Relaxed crystal structures

Nb4ON3 (I4/mmm), relaxed in r2SCAN:
{"group": "I4/mmm", "cell": {"a": 4.413, "c": 8.89}, "sites": [["Nb", "4c", 0, 0.5, 0], ["Nb", "4e", 0, 0, 0.2383], ["N", "2a", 0, 0, 0], ["N", "4d", 0, 0.5, 0.25], ["O", "2b", 0, 0, 0.5]]}
